Relaxed surfaces of Bi2Ti4O11 (C2/c)

Miller indices refer to the conventional cell with roughly a = 14.6 Å, b = 3.8 Å, c = 14.9 Å, beta = 93.1°. A slab's termination, or an adsorbate's site, needn't be the most stable one. Unless it was free, the lattice is the bulk crystal's, which may come from another functional.

A (100) slab (8 Bi, 44 O and 16 Ti atoms), relaxed in r2SCAN:
68
Lattice="3.8046 0 0 0 15.0029 0 0 0 31.436" pbc="T T F"
O 1.03 3.704 7.485
Bi 3.204 2.297 7.555
O 0.904 0.839 8.256
O 2.8 6.162 8.717
Bi 1.252 4.706 9.329
O 2.896 3.195 9.446
O 0.957 7.995 9.882
Ti 0.956 0.34 10.003
Ti 2.887 7.505 9.973
O 2.847 0.535 10.213
O 2.861 9.399 10.781
O 0.938 13.718 10.928
O 0.95 1.942 11.047
Ti 0.955 9.494 11.294
Ti 2.864 2.142 11.401
O 2.853 6.469 11.407
O 0.989 11.198 12.001
O 2.766 3.856 12.081
Ti 0.944 12.951 12.526
O 0.958 8.597 12.805
O 2.852 1.308 12.991
Ti 2.851 5.442 12.952
O 2.851 13.185 13.017
O 0.939 5.643 13.278
O 0.957 14.579 13.903
O 2.839 7.118 14.15
Ti 2.9 14.789 14.144
Ti 0.901 7.369 14.255
Bi 2.543 10.409 14.61
Bi 1.261 2.793 14.737
O 0.895 11.814 14.699
O 2.878 4.301 14.788
O 1.016 8.939 15.409
O 2.783 1.406 15.527
O 2.924 13.981 15.909
O 0.886 6.449 16.027
O 2.829 11.087 16.648
O 1.007 3.574 16.737
Bi 0.642 12.595 16.699
Bi 3.163 4.979 16.826
Ti 1.001 8.019 17.181
Ti 2.807 0.599 17.292
O 2.868 8.269 17.286
O 0.945 0.809 17.533
O 0.963 9.745 18.158
O 2.856 2.203 18.419
O 2.855 14.08 18.445
Ti 2.856 9.946 18.484
O 0.945 6.791 18.631
Ti 0.958 2.437 18.91
O 0.913 4.189 19.435
O 2.941 11.532 19.355
O 2.854 8.919 20.029
Ti 2.843 13.245 20.035
Ti 0.947 5.894 20.142
O 0.953 13.445 20.389
O 0.965 1.67 20.508
O 2.845 5.989 20.655
O 2.86 14.853 21.223
Ti 0.946 0.045 21.433
Ti 2.82 7.883 21.463
O 0.945 7.392 21.554
O 2.811 12.192 21.99
Bi 0.65 10.682 22.107
O 2.907 9.225 22.719
O 0.999 14.549 23.18
Bi 2.502 13.091 23.881
O 0.872 11.684 23.951

A (11-1) slab (12 Bi, 66 O and 24 Ti atoms), relaxed in r2SCAN:
102
Lattice="7.5781 0 0 -1.7173 15.3822 0 0 0 25.2426" pbc="T T F"
O 5.077 6.784 7.802
O 4.219 14.475 7.803
Bi 2.556 4.724 7.943
Bi 1.698 12.414 7.944
O 1.22 1.611 8.034
O 0.361 9.303 8.033
O 0.287 6.38 8.135
O -0.571 14.071 8.136
O 4.603 4.206 8.343
O 3.745 11.896 8.345
Ti 6.256 5.519 8.554
Ti 5.398 13.211 8.555
Ti 2.126 0.214 8.753
Ti 1.267 7.905 8.752
O 3.857 1.171 8.878
O 2.999 8.863 8.876
O -0.387 3.901 8.986
O -1.246 11.592 8.987
O 2.721 6.416 9.167
O 1.863 14.107 9.167
Ti 4.415 7.574 9.295
Ti 3.556 15.264 9.296
O 6.376 1.368 9.514
Ti 0.361 2.357 9.529
O 5.518 9.059 9.513
Ti -0.497 10.048 9.53
O 2.244 3.57 9.677
O 1.386 11.26 9.678
Bi 4.351 2.923 10.091
Bi 3.493 10.613 10.091
O 5.697 6.117 10.153
O 4.839 13.809 10.154
O 1.549 0.594 10.373
O 0.691 8.286 10.373
O 4.027 7.606 11.314
O 3.168 15.296 11.314
O 0.358 2.549 11.516
Bi 1.563 5.561 11.488
O -0.501 10.24 11.516
Bi 0.705 13.251 11.491
O 3.565 4.934 11.906
O 2.708 12.624 11.909
Ti 5.36 6.244 12.111
Ti 4.502 13.935 12.113
Ti 1.314 1.021 12.317
Ti 0.455 8.712 12.317
O 3.036 2.055 12.391
O -0.797 7.308 12.376
O 2.177 9.746 12.392
O -1.657 15 12.377
O 6.192 4.68 12.621
O 5.336 12.371 12.621
Ti 4.354 0.648 12.925
O 5.608 2.051 12.866
O 1.774 7.305 12.851
Ti 3.495 8.339 12.926
O 4.748 9.744 12.867
O 0.915 14.996 12.852
Ti 7.027 3.116 13.13
Ti 6.168 10.807 13.131
O 1.243 4.427 13.334
O 0.385 12.117 13.336
O 4.451 6.811 13.726
O 3.592 14.502 13.727
Bi 3.245 3.8 13.752
Bi 2.388 11.49 13.754
O 0.783 1.755 13.928
O -0.077 9.445 13.929
O 4.119 1.075 14.869
O 3.259 8.765 14.87
O 6.69 3.242 15.089
O 5.832 10.934 15.09
Bi 0.457 6.438 15.151
Bi -0.4 14.128 15.152
O 2.565 5.791 15.565
O 1.706 13.481 15.566
O 6.87 0.3 15.729
Ti 4.447 7.003 15.713
O 6.011 7.992 15.73
Ti 3.589 14.694 15.714
Ti 0.394 1.787 15.947
Ti -0.464 9.477 15.947
O 2.087 2.944 16.076
O 1.229 10.635 16.076
O 5.197 5.459 16.255
O 4.338 13.15 16.257
O 1.811 0.497 16.365
O 0.952 8.188 16.366
Ti 3.542 1.455 16.489
Ti 2.684 9.146 16.491
Ti 6.13 3.84 16.688
Ti 5.273 11.532 16.689
O 0.206 5.155 16.898
O -0.653 12.845 16.899
O 4.522 2.98 17.107
O 3.664 10.671 17.107
O 4.448 0.058 17.209
O 3.589 7.748 17.21
Bi 2.252 4.637 17.298
Bi 1.394 12.327 17.3
O -0.269 2.576 17.44
O -1.126 10.267 17.441

A (201) slab (8 Bi, 44 O and 16 Ti atoms), relaxed in r2SCAN with the first 28 atoms held:
68
Lattice="3.8046 0 0 -1.9023 17.0425 0 0 0 27.1661" pbc="T T F"
Bi -0.652 13.741 11.503
Ti 0.99 2.484 11.585
O 2.866 2.783 11.585
O 0.959 4.468 11.741
Ti 2.851 8.515 11.938
Ti 2.851 4.812 12.004
O 2.939 6.664 11.971
O 0.959 8.859 12.201
O -0.939 10.544 12.356
Ti 0.99 10.843 12.357
Bi 1.25 16.628 12.439
O 0.888 12.786 12.802
O -0.917 15.278 12.999
O 0.95 1.888 13.368
O 2.855 4.666 13.799
O 2.82 8.318 14.167
O 1.015 10.81 14.364
Bi 0.652 6.968 14.728
Ti 0.913 12.754 14.809
O -0.963 13.052 14.81
O 0.944 14.737 14.965
Ti 0.953 1.742 15.162
Ti -0.949 15.082 15.228
O -1.036 16.933 15.195
O 2.846 2.086 15.425
O 0.939 3.771 15.581
Ti 2.815 4.07 15.581
Bi 2.555 9.855 15.663
O 0.989 1.419 7.345
O 0.807 4.782 7.656
O -0.836 7.54 7.825
Bi 2.404 3.459 8.136
O 0.966 9.7 8.155
Ti -0.958 9.211 8.4
O -0.94 11.326 8.426
O 0.932 13.471 8.548
O -0.949 15.542 8.726
Ti 0.965 11.626 8.79
Ti 0.932 0.678 8.858
O 2.843 0.148 8.964
Ti 1.029 15.269 8.96
Bi 0.595 6.285 9.086
O 1.069 2.483 9.626
O 2.752 5.035 9.725
O -0.944 8.803 10.162
O 0.954 11.527 10.581
O 1.005 15.049 10.865
O 0.851 0.474 11.163
O 2.954 6.08 16.003
O 0.897 8.548 16.301
O 0.948 12.07 16.585
O -0.959 14.794 17.004
O 1.053 1.519 17.441
O 2.736 4.07 17.54
Bi 3.209 0.269 18.08
O 0.961 6.406 18.202
Ti 0.873 8.327 18.206
Ti 2.873 5.876 18.308
O 2.851 8.054 18.44
Ti 0.937 11.971 18.376
O 0.971 10.126 18.618
O -0.962 12.27 18.74
Ti -0.945 14.385 18.766
Bi 1.401 3.095 19.03
O 0.936 13.896 19.011
O -1.066 16.056 19.341
O 2.998 1.772 19.51
O 2.815 5.135 19.821
